Relaxed structures from a DFT study of SiH2I adsorbed on Si-terminated PtSi(011) (axes b < a < c)

They can include metastable forms and reference structures, such as a clean host or a free molecule. Learned potentials proposed many of the starting structures, and made any amorphous part.

A slab (H2IPt48Si49), relaxed in rev-vdW-DF2 with the first 48 atoms held:
100
Lattice="13.2958 0 0 -5.9615 11.8844 0 0 0 25" pbc="T T F"
Si 6.135 1.099 6
Si 12.101 1.52 6
Si 1.321 4.07 6
Si 7.286 4.491 6
Si -3.494 7.041 6
Si 2.472 7.462 6
Si 4.988 10.012 6
Si -2.342 10.433 6
Pt 3.877 0.831 6.859
Pt 8.06 2.352 6.859
Pt -0.938 3.802 6.859
Pt 3.245 5.323 6.859
Pt 7.544 6.773 6.859
Pt -1.569 8.294 6.859
Pt 2.729 9.744 6.859
Pt 6.912 11.265 6.859
Pt 10.164 0.376 7.21
Pt 1.167 1.826 7.21
Pt 5.35 3.347 7.21
Pt 9.648 4.797 7.21
Pt 0.535 6.318 7.21
Pt 4.834 7.768 7.21
Pt -4.279 9.289 7.21
Pt 0.019 10.739 7.21
Si 7.906 0.108 8.069
Si 10.422 2.658 8.069
Si 3.091 3.079 8.069
Si 5.607 5.629 8.069
Si -1.723 6.051 8.069
Si 0.793 8.601 8.069
Si 6.758 9.022 8.069
Si -4.021 11.572 8.069
Si 4.608 0.151 9.099
Si 7.124 2.701 9.099
Si -0.206 3.122 9.099
Si 2.31 5.672 9.099
Si 8.275 6.093 9.099
Si -2.505 8.643 9.099
Si 3.461 9.065 9.099
Si 5.977 11.615 9.099
Pt 0.567 0.984 9.958
Pt 4.866 2.433 9.958
Pt 9.049 3.955 9.958
Pt 0.051 5.405 9.958
Pt 4.234 6.926 9.958
Pt 8.533 8.376 9.958
Pt -0.58 9.897 9.958
Pt 3.719 11.347 9.958
Pt 6.952 0.479 10.263
Pt 11.172 1.965 10.274
Pt 2.137 3.447 10.266
Pt 6.359 4.942 10.268
Pt -2.677 6.414 10.266
Pt 1.55 7.904 10.267
Pt 5.805 9.384 10.266
Pt -3.27 10.883 10.263
Si 2.838 1.304 11.124
Si 8.941 1.65 11.121
Si -1.971 4.27 11.125
Si 4.125 4.612 11.123
Si 6.511 7.243 11.12
Si -0.686 7.574 11.111
Si 1.717 10.212 11.08
Si 7.797 10.553 11.123
Si -0.445 1.232 12.296
Si 5.518 1.661 12.282
Si 8.037 4.202 12.29
Si 0.697 4.629 12.296
Si 3.219 7.17 12.28
Si 9.187 7.597 12.285
Si -1.602 10.147 12.29
Si 4.404 10.559 12.277
Pt 1.534 2.444 13.043
Pt 10.014 5.413 13.038
Pt 5.204 8.369 13.045
Pt 0.39 11.348 12.996
Pt 10.529 0.976 13.081
Pt 5.705 3.969 13.051
Pt 0.89 6.925 13.1
Pt -3.91 9.897 13.065
Pt 3.567 0.438 13.21
Pt 7.824 1.916 13.197
Pt -1.256 3.401 13.212
Pt 3.006 4.894 13.2
Pt 7.236 6.376 13.204
Pt -1.796 7.849 13.2
Pt 2.442 9.349 13.178
Pt 6.692 10.816 13.205
Si 0.171 9.108 14.08
Si 2.628 11.627 14.082
Si 1.288 0.186 14.17
Si 3.804 2.734 14.162
Si 9.763 3.159 14.185
Si -1.015 5.691 14.168
Si 4.952 6.123 14.174
Si 7.475 8.661 14.173
Si -0.184 9.609 16.341
H -1.408 10.421 16.598
I 1.735 11.045 17.104
H -0.145 8.416 17.237

A slab (H2IPt48Si49), relaxed in rev-vdW-DF2 with the first 48 atoms held:
100
Lattice="13.2958 0 0 -5.9615 11.8844 0 0 0 25" pbc="T T F"
Si 6.135 1.099 6
Si 12.101 1.52 6
Si 1.321 4.07 6
Si 7.286 4.491 6
Si -3.494 7.041 6
Si 2.472 7.462 6
Si 4.988 10.012 6
Si -2.342 10.433 6
Pt 3.877 0.831 6.859
Pt 8.06 2.352 6.859
Pt -0.938 3.802 6.859
Pt 3.245 5.323 6.859
Pt 7.544 6.773 6.859
Pt -1.569 8.294 6.859
Pt 2.729 9.744 6.859
Pt 6.912 11.265 6.859
Pt 10.164 0.376 7.21
Pt 1.167 1.826 7.21
Pt 5.35 3.347 7.21
Pt 9.648 4.797 7.21
Pt 0.535 6.318 7.21
Pt 4.834 7.768 7.21
Pt -4.279 9.289 7.21
Pt 0.019 10.739 7.21
Si 7.906 0.108 8.069
Si 10.422 2.658 8.069
Si 3.091 3.079 8.069
Si 5.607 5.629 8.069
Si -1.723 6.051 8.069
Si 0.793 8.601 8.069
Si 6.758 9.022 8.069
Si -4.021 11.572 8.069
Si 4.608 0.151 9.099
Si 7.124 2.701 9.099
Si -0.206 3.122 9.099
Si 2.31 5.672 9.099
Si 8.275 6.093 9.099
Si -2.505 8.643 9.099
Si 3.461 9.065 9.099
Si 5.977 11.615 9.099
Pt 0.567 0.984 9.958
Pt 4.866 2.433 9.958
Pt 9.049 3.955 9.958
Pt 0.051 5.405 9.958
Pt 4.234 6.926 9.958
Pt 8.533 8.376 9.958
Pt -0.58 9.897 9.958
Pt 3.719 11.347 9.958
Pt 6.939 0.481 10.267
Pt 11.176 1.967 10.277
Pt 2.14 3.445 10.268
Pt 6.362 4.939 10.265
Pt -2.675 6.414 10.264
Pt 1.541 7.909 10.266
Pt 5.81 9.383 10.263
Pt -3.268 10.881 10.266
Si 2.844 1.3 11.121
Si 8.936 1.653 11.113
Si -1.966 4.274 11.127
Si 4.133 4.606 11.123
Si 6.514 7.241 11.12
Si -0.691 7.579 11.131
Si 1.703 10.218 11.065
Si 7.797 10.552 11.126
Si -0.433 1.224 12.288
Si 5.545 1.638 12.28
Si 8.061 4.204 12.287
Si 0.72 4.611 12.297
Si 3.25 7.14 12.279
Si 9.211 7.592 12.294
Si -1.59 10.135 12.287
Si 4.403 10.548 12.28
Pt 1.553 2.422 13.047
Pt 5.735 3.942 13.043
Pt 10.529 0.966 13.064
Pt 10.038 5.411 13.053
Pt 0.917 6.91 13.05
Pt 5.219 8.366 13.053
Pt 2.437 9.321 13.125
Pt -3.905 9.899 13.056
Pt 0.4 11.328 13.061
Pt 3.592 0.43 13.2
Pt 7.845 1.921 13.211
Pt -1.239 3.387 13.203
Pt 3.033 4.859 13.208
Pt 7.251 6.366 13.198
Pt -1.781 7.849 13.235
Pt 6.694 10.818 13.213
Si 0.185 9.088 14.093
Si 2.653 11.627 14.072
Si 1.305 0.179 14.165
Si 3.831 2.714 14.174
Si 9.778 3.15 14.165
Si -0.997 5.677 14.19
Si 4.972 6.104 14.166
Si 7.483 8.655 14.169
Si 2.942 11.136 16.346
H 4.075 10.212 16.638
I 0.869 9.925 17.093
H 8.971 0.459 17.22

A slab (H2IPt48Si49), relaxed in rev-vdW-DF2 with the first 48 atoms held:
100
Lattice="13.2958 0 0 -5.9615 11.8844 0 0 0 25" pbc="T T F"
Si 6.135 1.099 6
Si 12.101 1.52 6
Si 1.321 4.07 6
Si 7.286 4.491 6
Si -3.494 7.041 6
Si 2.472 7.462 6
Si 4.988 10.012 6
Si -2.342 10.433 6
Pt 3.877 0.831 6.859
Pt 8.06 2.352 6.859
Pt -0.938 3.802 6.859
Pt 3.245 5.323 6.859
Pt 7.544 6.773 6.859
Pt -1.569 8.294 6.859
Pt 2.729 9.744 6.859
Pt 6.912 11.265 6.859
Pt 10.164 0.376 7.21
Pt 1.167 1.826 7.21
Pt 5.35 3.347 7.21
Pt 9.648 4.797 7.21
Pt 0.535 6.318 7.21
Pt 4.834 7.768 7.21
Pt -4.279 9.289 7.21
Pt 0.019 10.739 7.21
Si 7.906 0.108 8.069
Si 10.422 2.658 8.069
Si 3.091 3.079 8.069
Si 5.607 5.629 8.069
Si -1.723 6.051 8.069
Si 0.793 8.601 8.069
Si 6.758 9.022 8.069
Si -4.021 11.572 8.069
Si 4.608 0.151 9.099
Si 7.124 2.701 9.099
Si -0.206 3.122 9.099
Si 2.31 5.672 9.099
Si 8.275 6.093 9.099
Si -2.505 8.643 9.099
Si 3.461 9.065 9.099
Si 5.977 11.615 9.099
Pt 0.567 0.984 9.958
Pt 4.866 2.433 9.958
Pt 9.049 3.955 9.958
Pt 0.051 5.405 9.958
Pt 4.234 6.926 9.958
Pt 8.533 8.376 9.958
Pt -0.58 9.897 9.958
Pt 3.719 11.347 9.958
Pt 6.953 0.476 10.267
Pt 11.175 1.971 10.266
Pt 2.136 3.445 10.266
Pt 6.359 4.943 10.268
Pt -2.677 6.415 10.266
Pt 1.555 7.904 10.266
Pt 5.802 9.387 10.262
Pt -3.272 10.885 10.256
Si 2.843 1.303 11.122
Si 8.943 1.644 11.124
Si -1.971 4.273 11.124
Si 4.124 4.614 11.118
Si 6.507 7.246 11.118
Si -0.682 7.577 11.103
Si 1.709 10.213 11.109
Si 7.792 10.556 11.116
Si -0.443 1.239 12.288
Si 5.525 1.654 12.286
Si 8.036 4.201 12.292
Si 0.698 4.632 12.297
Si 3.209 7.183 12.28
Si 9.18 7.593 12.28
Si -1.598 10.149 12.29
Si 4.381 10.575 12.288
Pt 5.706 3.967 13.044
Pt 10.009 5.409 13.038
Pt 5.195 8.378 13.039
Pt -3.919 9.901 13.039
Pt 0.395 11.344 13.029
Pt 10.53 0.997 13.053
Pt 1.538 2.445 13.051
Pt 0.888 6.934 13.096
Pt 3.567 0.44 13.206
Pt 7.823 1.907 13.199
Pt -1.25 3.409 13.211
Pt 3.005 4.898 13.192
Pt 7.228 6.377 13.201
Pt -1.806 7.844 13.174
Pt 2.439 9.358 13.207
Pt 6.678 10.82 13.194
Si 0.146 9.104 14.096
Si 1.27 0.182 14.159
Si 3.806 2.747 14.154
Si 9.764 3.152 14.177
Si -1.018 5.7 14.16
Si 4.948 6.128 14.167
Si 7.468 8.668 14.159
Si 2.661 11.64 14.155
Si -0.195 9.365 16.4
I -2.052 10.935 16.884
H -0.532 8.06 17.04
H 1.03 9.953 17.02

A slab (H2IPt48Si49), relaxed in rev-vdW-DF2 with the first 48 atoms held:
100
Lattice="13.2958 0 0 -5.9615 11.8844 0 0 0 25" pbc="T T F"
Si 6.135 1.099 6
Si 12.101 1.52 6
Si 1.321 4.07 6
Si 7.286 4.491 6
Si -3.494 7.041 6
Si 2.472 7.462 6
Si 4.988 10.012 6
Si -2.342 10.433 6
Pt 3.877 0.831 6.859
Pt 8.06 2.352 6.859
Pt -0.938 3.802 6.859
Pt 3.245 5.323 6.859
Pt 7.544 6.773 6.859
Pt -1.569 8.294 6.859
Pt 2.729 9.744 6.859
Pt 6.912 11.265 6.859
Pt 10.164 0.376 7.21
Pt 1.167 1.826 7.21
Pt 5.35 3.347 7.21
Pt 9.648 4.797 7.21
Pt 0.535 6.318 7.21
Pt 4.834 7.768 7.21
Pt -4.279 9.289 7.21
Pt 0.019 10.739 7.21
Si 7.906 0.108 8.069
Si 10.422 2.658 8.069
Si 3.091 3.079 8.069
Si 5.607 5.629 8.069
Si -1.723 6.051 8.069
Si 0.793 8.601 8.069
Si 6.758 9.022 8.069
Si -4.021 11.572 8.069
Si 4.608 0.151 9.099
Si 7.124 2.701 9.099
Si -0.206 3.122 9.099
Si 2.31 5.672 9.099
Si 8.275 6.093 9.099
Si -2.505 8.643 9.099
Si 3.461 9.065 9.099
Si 5.977 11.615 9.099
Pt 0.567 0.984 9.958
Pt 4.866 2.433 9.958
Pt 9.049 3.955 9.958
Pt 0.051 5.405 9.958
Pt 4.234 6.926 9.958
Pt 8.533 8.376 9.958
Pt -0.58 9.897 9.958
Pt 3.719 11.347 9.958
Pt 6.939 0.481 10.267
Pt 11.176 1.967 10.277
Pt 2.14 3.445 10.268
Pt 6.362 4.939 10.265
Pt -2.675 6.414 10.264
Pt 1.541 7.909 10.266
Pt 5.81 9.383 10.263
Pt -3.268 10.881 10.266
Si 2.844 1.3 11.121
Si 8.936 1.653 11.113
Si -1.966 4.274 11.127
Si 4.133 4.606 11.123
Si 6.514 7.241 11.12
Si -0.691 7.579 11.131
Si 1.703 10.217 11.064
Si 7.797 10.553 11.126
Si -0.433 1.224 12.288
Si 5.544 1.639 12.279
Si 8.061 4.204 12.287
Si 0.72 4.612 12.297
Si 3.25 7.14 12.279
Si 9.212 7.592 12.294
Si -1.59 10.135 12.287
Si 4.403 10.548 12.28
Pt 1.553 2.423 13.047
Pt 5.735 3.942 13.043
Pt 10.529 0.966 13.064
Pt 10.038 5.411 13.053
Pt 0.917 6.91 13.051
Pt 5.219 8.366 13.053
Pt 2.437 9.321 13.125
Pt -3.905 9.899 13.056
Pt 0.4 11.329 13.059
Pt 3.592 0.43 13.2
Pt 7.845 1.921 13.21
Pt -1.239 3.387 13.203
Pt 3.033 4.86 13.208
Pt 7.251 6.366 13.198
Pt -1.78 7.848 13.236
Pt 6.694 10.819 13.213
Si 0.184 9.09 14.091
Si 2.652 11.627 14.071
Si 1.305 0.179 14.165
Si 3.831 2.714 14.174
Si 9.778 3.15 14.166
Si -0.997 5.677 14.19
Si 4.972 6.104 14.167
Si 7.483 8.655 14.169
Si 2.931 11.144 16.347
H 4.063 10.224 16.654
I 0.856 9.928 17.086
H 8.948 0.472 17.216

A slab (H2IPt48Si49), relaxed in rev-vdW-DF2 with the first 48 atoms held:
100
Lattice="13.2958 0 0 -5.9615 11.8844 0 0 0 25" pbc="T T F"
Si 6.135 1.099 6
Si 12.101 1.52 6
Si 1.321 4.07 6
Si 7.286 4.491 6
Si -3.494 7.041 6
Si 2.472 7.462 6
Si 4.988 10.012 6
Si -2.342 10.433 6
Pt 3.877 0.831 6.859
Pt 8.06 2.352 6.859
Pt -0.938 3.802 6.859
Pt 3.245 5.323 6.859
Pt 7.544 6.773 6.859
Pt -1.569 8.294 6.859
Pt 2.729 9.744 6.859
Pt 6.912 11.265 6.859
Pt 10.164 0.376 7.21
Pt 1.167 1.826 7.21
Pt 5.35 3.347 7.21
Pt 9.648 4.797 7.21
Pt 0.535 6.318 7.21
Pt 4.834 7.768 7.21
Pt -4.279 9.289 7.21
Pt 0.019 10.739 7.21
Si 7.906 0.108 8.069
Si 10.422 2.658 8.069
Si 3.091 3.079 8.069
Si 5.607 5.629 8.069
Si -1.723 6.051 8.069
Si 0.793 8.601 8.069
Si 6.758 9.022 8.069
Si -4.021 11.572 8.069
Si 4.608 0.151 9.099
Si 7.124 2.701 9.099
Si -0.206 3.122 9.099
Si 2.31 5.672 9.099
Si 8.275 6.093 9.099
Si -2.505 8.643 9.099
Si 3.461 9.065 9.099
Si 5.977 11.615 9.099
Pt 0.567 0.984 9.958
Pt 4.866 2.433 9.958
Pt 9.049 3.955 9.958
Pt 0.051 5.405 9.958
Pt 4.234 6.926 9.958
Pt 8.533 8.376 9.958
Pt -0.58 9.897 9.958
Pt 3.719 11.347 9.958
Pt 6.941 0.477 10.265
Pt 11.177 1.972 10.269
Pt 2.14 3.443 10.267
Pt 6.362 4.939 10.263
Pt -2.675 6.415 10.266
Pt 1.546 7.911 10.265
Pt 5.809 9.384 10.256
Pt -3.264 10.882 10.264
Si 2.848 1.298 11.119
Si 8.936 1.651 11.11
Si -1.968 4.274 11.126
Si 4.132 4.609 11.118
Si 6.513 7.241 11.119
Si -0.686 7.582 11.123
Si 1.69 10.216 11.101
Si 7.8 10.553 11.118
Si -0.426 1.223 12.284
Si 5.553 1.631 12.281
Si 8.059 4.202 12.289
Si 0.724 4.608 12.292
Si 3.244 7.153 12.281
Si 9.211 7.587 12.29
Si -1.564 10.129 12.296
Si 4.398 10.55 12.29
Pt 10.537 0.978 13.032
Pt 1.559 2.421 13.047
Pt 5.732 3.943 13.039
Pt 0.919 6.914 13.037
Pt 5.217 8.365 13.04
Pt -3.893 9.898 13.046
Pt 10.037 5.403 13.054
Pt 0.409 11.329 13.091
Pt 3.601 0.426 13.195
Pt 7.845 1.917 13.21
Pt -1.232 3.389 13.2
Pt 3.031 4.863 13.201
Pt 7.248 6.367 13.198
Pt -1.782 7.838 13.209
Pt 2.427 9.331 13.173
Pt 6.701 10.813 13.199
Si 2.681 11.64 14.098
Si 1.313 0.171 14.155
Si 3.831 2.714 14.166
Si 9.783 3.138 14.153
Si -0.988 5.684 14.176
Si 4.97 6.102 14.162
Si 7.497 8.653 14.161
Si 0.159 9.073 14.16
Si 3.032 11.438 16.406
H 9.393 0.874 16.977
I 4.821 9.818 16.956
H 1.782 10.943 17.057
